Relaxed structures from a DFT study of one Mo atom on free-standing pristine monolayer 1H-WSe2, at 6% biaxial tension

They can include metastable forms and reference structures, such as a clean host or a free molecule. Learned potentials proposed many of the starting structures, and made any amorphous part.

A slab (1 Mo, 54 Se and 27 W atoms, net moment 4 μB), relaxed in r2SCAN+rVV10:
82
Lattice="15.7371 9.0858 0 -15.7371 9.0858 0 0 0 17" pbc="T T F"
Se -1.763 1.019 6.124
Se 1.761 1.018 6.124
Se -7.008 4.046 6.076
Se -0.001 4.031 6.093
Se 3.511 4.05 6.079
Se 7.005 4.046 6.075
Se -3.513 4.05 6.079
Se -12.246 7.07 6.095
Se -8.749 7.073 6.078
Se -5.253 7.072 6.072
Se -1.751 7.058 6.079
Se 1.749 7.058 6.079
Se 5.251 7.072 6.072
Se 8.747 7.073 6.077
Se 12.244 7.07 6.095
Se -10.474 10.102 6.078
Se -6.988 10.099 6.073
Se -3.499 10.087 6.073
Se -0.001 10.081 6.076
Se 3.497 10.087 6.073
Se 6.986 10.099 6.073
Se 10.472 10.102 6.078
Se -5.238 13.126 6.079
Se -1.751 13.104 6.077
Se 1.75 13.104 6.078
Se 5.235 13.126 6.08
Se -0.001 16.136 6.126
W -3.549 2.047 7.683
W -0.001 2.04 7.708
W 3.547 2.048 7.683
W -1.754 5.048 7.684
W 1.752 5.048 7.684
W -8.752 5.054 7.676
W -5.261 5.061 7.675
W 5.258 5.061 7.675
W 8.749 5.054 7.675
W -13.973 8.069 7.706
W -10.486 8.082 7.684
W -6.996 8.081 7.673
W -3.503 8.072 7.674
W -0.001 8.068 7.676
W 3.5 8.072 7.674
W 6.994 8.081 7.673
W 10.484 8.082 7.683
W 13.97 8.069 7.706
W -8.727 11.112 7.675
W -5.242 11.102 7.673
W -1.753 11.087 7.676
W 1.75 11.087 7.677
W 5.24 11.103 7.674
W 8.725 11.112 7.675
W -3.492 14.125 7.684
W -0.001 14.071 7.684
W 3.49 14.125 7.685
Se -1.8 1.04 9.29
Se 1.798 1.04 9.29
Se -7.008 4.046 9.274
Se 7.006 4.047 9.274
Se -3.522 4.063 9.279
Se -0.001 4.059 9.293
Se 3.52 4.063 9.279
Se -12.223 7.057 9.29
Se -8.74 7.07 9.277
Se -5.254 7.074 9.275
Se -1.754 7.068 9.276
Se 1.752 7.068 9.276
Se 5.252 7.074 9.274
Se 8.738 7.07 9.276
Se 12.221 7.057 9.289
Se -10.458 10.104 9.28
Se -6.986 10.098 9.274
Se -3.502 10.085 9.274
Se -0.001 10.08 9.275
Se 3.499 10.085 9.274
Se 6.983 10.098 9.274
Se 10.456 10.103 9.279
Se -5.245 13.119 9.275
Se -1.758 13.09 9.282
Se 1.756 13.09 9.282
Se 5.243 13.119 9.275
Se -0.001 16.094 9.288
Mo 0 18.167 10.928

A slab (1 Mo, 54 Se and 27 W atoms, net moment 2 μB), relaxed in r2SCAN+rVV10:
82
Lattice="15.7371 9.0858 0 -15.7371 9.0858 0 0 0 17" pbc="T T F"
Se -6.979 4.028 6.177
Se -3.495 4.036 6.184
Se 3.536 4.036 6.183
Se -8.726 7.056 6.176
Se -5.23 7.058 6.177
Se -1.738 7.062 6.18
Se 1.778 7.062 6.18
Se 5.271 7.058 6.176
Se 8.767 7.057 6.175
Se -10.46 10.087 6.18
Se -6.97 10.082 6.167
Se -3.479 10.087 6.167
Se 0.02 10.079 6.175
Se 3.519 10.087 6.167
Se 7.01 10.082 6.167
Se 10.501 10.087 6.18
Se -8.717 13.114 6.176
Se -5.228 13.109 6.167
Se -1.729 13.106 6.176
Se 1.769 13.106 6.176
Se 5.269 13.108 6.167
Se -3.479 16.129 6.18
Se 0.02 16.119 6.184
Se 3.52 16.129 6.18
Se -1.718 1.003 6.275
Se 0.02 4.014 6.274
Se -13.978 10.089 6.274
W -5.238 5.042 7.784
W 5.278 5.043 7.784
W -1.786 5.072 7.797
W 1.827 5.072 7.796
W -10.47 8.063 7.78
W -6.975 8.069 7.772
W -3.483 8.08 7.775
W 0.02 8.066 7.78
W 3.524 8.08 7.774
W 7.016 8.069 7.772
W 10.51 8.063 7.78
W -12.159 11.124 7.797
W -8.706 11.09 7.775
W -5.226 11.093 7.768
W -1.732 11.089 7.772
W 1.772 11.089 7.772
W 5.266 11.093 7.768
W 8.746 11.09 7.775
W 12.199 11.124 7.797
W -6.969 14.12 7.772
W -3.487 14.108 7.774
W 0.02 14.107 7.784
W 3.528 14.108 7.774
W 7.01 14.12 7.772
W -1.731 17.081 7.797
W 1.772 17.081 7.797
W 0.02 2.006 7.908
Se -3.514 4.047 9.399
Se 3.554 4.047 9.399
Se 0.021 4.166 9.415
Se -8.72 7.053 9.371
Se -5.234 7.068 9.374
Se -1.747 7.092 9.384
Se 1.787 7.092 9.384
Se 5.275 7.068 9.374
Se 8.76 7.053 9.371
Se -13.846 10.013 9.415
Se 13.887 10.012 9.415
Se -10.429 10.08 9.384
Se -6.964 10.083 9.373
Se -3.482 10.092 9.373
Se 0.02 10.086 9.371
Se 3.522 10.092 9.373
Se 7.004 10.083 9.373
Se 10.47 10.08 9.384
Se -8.706 13.113 9.374
Se -5.231 13.103 9.373
Se -1.736 13.097 9.374
Se 1.776 13.097 9.374
Se 5.271 13.103 9.373
Se 8.747 13.112 9.374
Se -3.501 16.105 9.384
Se 0.02 16.097 9.399
Se 3.541 16.105 9.384
Mo 0.02 2.007 10.833

A slab (1 Mo, 54 Se and 27 W atoms), relaxed in r2SCAN+rVV10:
82
Lattice="15.7371 9.0858 0 -15.7371 9.0858 0 0 0 17" pbc="T T F"
Se -0.056 4.333 6.754
Se 12.025 6.96 6.805
Se 3.767 15.985 6.803
Se 3.459 4.001 6.911
Se 6.949 4.021 6.903
Se -3.524 4.085 6.9
Se -8.643 7.02 6.893
Se 8.672 7.041 6.898
Se -5.225 7.085 6.889
Se 1.744 7.124 6.91
Se 5.207 7.052 6.893
Se -1.784 7.186 6.888
Se -13.799 9.9 6.904
Se -10.417 10.044 6.895
Se -6.986 10.079 6.892
Se -3.51 10.144 6.892
Se -0.004 10.149 6.9
Se 3.502 10.106 6.893
Se 6.996 10.056 6.894
Se 10.464 10.09 6.895
Se 13.905 10.056 6.909
Se 5.327 13.048 6.889
Se -5.318 13.091 6.89
Se 1.782 13.138 6.914
Se 8.77 13.098 6.895
Se -1.778 13.159 6.913
Se 0.021 16.194 6.924
Mo 0.032 0.125 8.5
W -0.261 2.64 8.5
W 5.195 5.038 8.5
W 8.69 5.02 8.5
W -5.249 5.072 8.5
W 1.689 5.092 8.5
W -1.797 5.189 8.5
W -13.529 7.827 8.5
W 13.596 7.869 8.5
W -10.378 7.996 8.5
W 6.949 8.048 8.5
W 10.423 8.045 8.5
W -6.947 8.067 8.5
W -3.519 8.142 8.5
W -0.021 8.142 8.5
W 3.5 8.105 8.5
W -12.136 11.064 8.5
W -8.721 11.077 8.5
W -5.271 11.101 8.5
W -1.769 11.143 8.5
W 1.767 11.122 8.5
W 5.272 11.063 8.5
W 8.736 11.077 8.5
W 12.178 11.138 8.5
W -3.611 14.128 8.5
W 0.004 14.128 8.5
W 3.63 14.083 8.5
W 7.05 14.087 8.5
Se 3.459 4.001 10.09
Se 6.949 4.021 10.097
Se -3.524 4.085 10.1
Se -8.643 7.02 10.107
Se 8.672 7.041 10.102
Se -5.225 7.085 10.111
Se 1.744 7.124 10.09
Se 5.207 7.052 10.107
Se -1.784 7.186 10.112
Se -13.799 9.9 10.096
Se -10.417 10.044 10.105
Se -6.986 10.079 10.109
Se -3.51 10.144 10.108
Se -0.004 10.149 10.1
Se 3.502 10.106 10.107
Se 6.996 10.056 10.106
Se 10.464 10.09 10.105
Se 13.905 10.056 10.091
Se 5.327 13.048 10.111
Se -5.318 13.091 10.11
Se 1.782 13.138 10.086
Se 8.77 13.098 10.105
Se -1.778 13.159 10.087
Se 0.021 16.194 10.076
Se -0.056 4.333 10.246
Se 12.025 6.96 10.195
Se 3.767 15.985 10.197

A slab (1 Mo, 54 Se and 27 W atoms, net moment 2 μB), relaxed in r2SCAN+rVV10:
82
Lattice="15.7371 9.0858 0 -15.7371 9.0858 0 0 0 17" pbc="T T F"
Se -0.036 4.303 6.82
Se -12.034 6.953 6.819
Se -5.481 13.04 6.819
Se 1.955 13.02 6.821
Se 1.605 0.951 6.948
Se -1.743 1.242 6.914
Se -6.943 4.05 6.902
Se 3.416 4.026 6.898
Se 6.869 4.009 6.895
Se -3.504 4.181 6.888
Se 5.194 7.043 6.887
Se 8.635 7.021 6.89
Se -8.692 7.062 6.898
Se -5.241 7.146 6.887
Se 1.73 7.147 6.898
Se -1.775 7.212 6.894
Se -10.566 10.09 6.899
Se -7.063 10.091 6.897
Se 3.538 10.072 6.897
Se 7.022 10.062 6.902
Se 10.503 10.1 6.912
Se -3.516 10.194 6.9
Se -0.021 10.184 6.9
Se 5.359 13.07 6.892
Se -1.764 13.3 6.947
Se 0.245 16.023 6.853
Se -3.67 16.05 6.902
W 3.414 2.009 8.499
W -3.551 2.187 8.499
W -0.086 2.447 8.498
W -8.679 5.039 8.5
W 5.152 5.037 8.5
W 8.613 4.988 8.5
W -5.233 5.147 8.5
W 1.706 5.132 8.5
W -1.753 5.213 8.5
W 6.931 8.034 8.5
W -10.453 8.052 8.499
W -6.989 8.097 8.5
W 3.495 8.081 8.5
W 10.344 8.052 8.499
W -3.524 8.184 8.5
W -0.016 8.18 8.5
Mo 15.426 8.905 8.498
W -8.828 11.087 8.5
W -5.331 11.119 8.5
W 1.802 11.099 8.5
W 5.296 11.071 8.5
W 8.765 11.103 8.5
W -1.769 11.208 8.5
W -3.902 14.01 8.499
W 0.37 13.978 8.499
W 3.628 14.07 8.499
W -1.742 15.547 8.498
W 2.081 16.928 8.498
Se 1.605 0.95 10.048
Se -1.743 1.24 10.082
Se -6.943 4.05 10.098
Se 3.415 4.025 10.101
Se 6.869 4.009 10.106
Se -3.504 4.18 10.111
Se 5.194 7.043 10.113
Se 8.636 7.022 10.11
Se -8.693 7.062 10.102
Se -5.241 7.145 10.114
Se 1.729 7.147 10.102
Se -1.775 7.211 10.106
Se -10.567 10.089 10.1
Se -7.063 10.091 10.104
Se 3.538 10.072 10.104
Se 7.022 10.062 10.098
Se 10.504 10.1 10.086
Se -3.516 10.195 10.101
Se -0.021 10.184 10.1
Se 5.358 13.07 10.107
Se -1.763 13.301 10.051
Se 0.245 16.023 10.143
Se -3.669 16.051 10.095
Se -0.036 4.302 10.179
Se -12.036 6.954 10.178
Se -5.48 13.041 10.181
Se 1.955 13.021 10.178

A slab (1 Mo, 54 Se and 27 W atoms, net moment 2 μB), relaxed in r2SCAN+rVV10:
82
Lattice="15.7371 9.0858 0 -15.7371 9.0858 0 0 0 17" pbc="T T F"
Se -11.997 6.957 6.821
Se -1.708 7.305 6.818
Se 10.295 9.961 6.822
Se -3.701 16.024 6.821
Se -6.911 4.004 6.901
Se -3.34 3.956 6.948
Se 3.491 4.017 6.913
Se -0.007 4.232 6.903
Se -8.608 7.009 6.894
Se -5.155 7.026 6.9
Se 8.636 6.989 6.893
Se 5.199 7.052 6.902
Se 1.759 7.175 6.89
Se 13.75 9.94 6.856
Se -13.795 9.967 6.916
Se -10.369 10.022 6.889
Se -6.933 10.044 6.887
Se -3.47 10.15 6.897
Se 3.499 10.144 6.887
Se 6.95 10.063 6.897
Se 0.033 10.211 6.894
Se -8.763 13.066 6.903
Se -5.279 13.075 6.898
Se 5.322 13.092 6.898
Se -1.72 13.184 6.9
Se 1.775 13.193 6.898
Se 0.017 16.298 6.95
Mo -0.004 0.351 8.5
W -1.405 2.814 8.5
W -8.649 5.002 8.5
W -5.15 5.006 8.5
W 5.229 5.021 8.5
W 1.796 5.181 8.5
W -1.658 5.453 8.5
W -13.579 7.928 8.5
W 13.616 7.897 8.5
W -10.35 7.989 8.5
W -6.891 8.037 8.5
W 6.936 8.042 8.5
W 10.368 7.988 8.5
W -3.446 8.136 8.5
W 3.488 8.145 8.5
W 0.009 8.211 8.5
W 11.918 10.855 8.5
W -8.668 11.037 8.5
W -12.071 11.059 8.5
W -5.235 11.083 8.5
W 5.247 11.096 8.5
W 8.708 11.053 8.5
W -1.726 11.18 8.5
W 1.782 11.184 8.5
W -7.038 14.075 8.5
W -3.541 14.105 8.5
W 3.588 14.12 8.5
W 0.029 14.202 8.5
Se -6.911 4.004 10.1
Se -3.34 3.956 10.052
Se 3.491 4.017 10.087
Se -0.007 4.232 10.097
Se -8.608 7.009 10.106
Se -5.154 7.026 10.101
Se 8.636 6.989 10.108
Se 5.199 7.052 10.098
Se 1.759 7.175 10.11
Se 13.75 9.94 10.144
Se -13.795 9.967 10.084
Se -10.369 10.022 10.112
Se -6.933 10.044 10.113
Se -3.47 10.15 10.103
Se 3.499 10.144 10.113
Se 6.95 10.063 10.104
Se 0.033 10.211 10.106
Se -8.763 13.066 10.098
Se -5.279 13.076 10.103
Se 5.321 13.092 10.102
Se -1.72 13.184 10.1
Se 1.775 13.193 10.102
Se 0.017 16.298 10.05
Se -11.997 6.957 10.179
Se -1.708 7.305 10.182
Se 10.295 9.961 10.178
Se -3.701 16.024 10.179

A slab (54 Se and 27 W atoms), relaxed in r2SCAN+rVV10:
81
Lattice="15.7371 9.0858 0 -15.7371 9.0858 0 0 0 17" pbc="T T F"
Se -5.461 13.025 6.821
Se 1.945 13.025 6.82
Se 1.673 1.012 6.927
Se -1.757 1.309 6.871
Se -6.954 4.043 6.898
Se 3.439 4.043 6.897
Se 6.888 4.014 6.895
Se -3.51 4.191 6.887
Se -0.006 4.191 6.887
Se -12.149 7.024 6.885
Se 8.633 7.023 6.887
Se -8.719 7.059 6.892
Se -5.248 7.138 6.892
Se 1.733 7.138 6.892
Se 5.204 7.059 6.892
Se -1.758 7.175 6.896
Se -10.542 10.085 6.898
Se -7.058 10.081 6.898
Se 3.543 10.081 6.898
Se 7.027 10.085 6.898
Se 10.549 10.097 6.928
Se -3.503 10.172 6.901
Se -0.012 10.171 6.901
Se 5.334 13.1 6.895
Se -1.758 13.294 6.948
Se -3.682 16.029 6.886
Se 0.166 16.029 6.885
W 3.445 2.019 8.499
W -3.467 2.201 8.499
W -0.048 2.201 8.499
W -8.689 5.047 8.5
W 5.173 5.047 8.501
W 8.634 4.996 8.501
W -5.25 5.136 8.5
W 1.735 5.136 8.5
W -1.758 5.174 8.5
W -13.859 8.021 8.499
W 10.344 8.02 8.5
W -10.459 8.061 8.5
W -7.008 8.085 8.501
W 3.493 8.085 8.501
W 6.944 8.062 8.501
W -3.512 8.162 8.501
W -0.003 8.162 8.501
W -8.812 11.09 8.501
W -5.319 11.101 8.501
W 1.803 11.101 8.5
W 5.297 11.091 8.501
W 8.777 11.105 8.5
W -1.757 11.2 8.5
W -3.877 13.994 8.5
W 0.361 13.993 8.499
W 3.587 14.082 8.5
W -1.758 15.536 8.498
Se 1.672 1.011 10.071
Se -1.757 1.308 10.126
Se -6.954 4.043 10.103
Se 3.438 4.042 10.103
Se 6.888 4.014 10.106
Se -3.509 4.19 10.113
Se -0.006 4.19 10.112
Se -12.15 7.024 10.113
Se 8.634 7.024 10.114
Se -8.72 7.059 10.109
Se -5.248 7.137 10.11
Se 1.733 7.137 10.11
Se 5.204 7.059 10.11
Se -1.757 7.174 10.105
Se -10.543 10.085 10.102
Se -7.058 10.081 10.104
Se 3.543 10.082 10.104
Se 7.027 10.085 10.103
Se 10.549 10.097 10.072
Se -3.503 10.172 10.1
Se -0.012 10.172 10.1
Se 5.334 13.101 10.105
Se -1.758 13.296 10.051
Se -3.68 16.03 10.112
Se 0.165 16.029 10.111
Se -5.46 13.025 10.18
Se 1.945 13.026 10.18
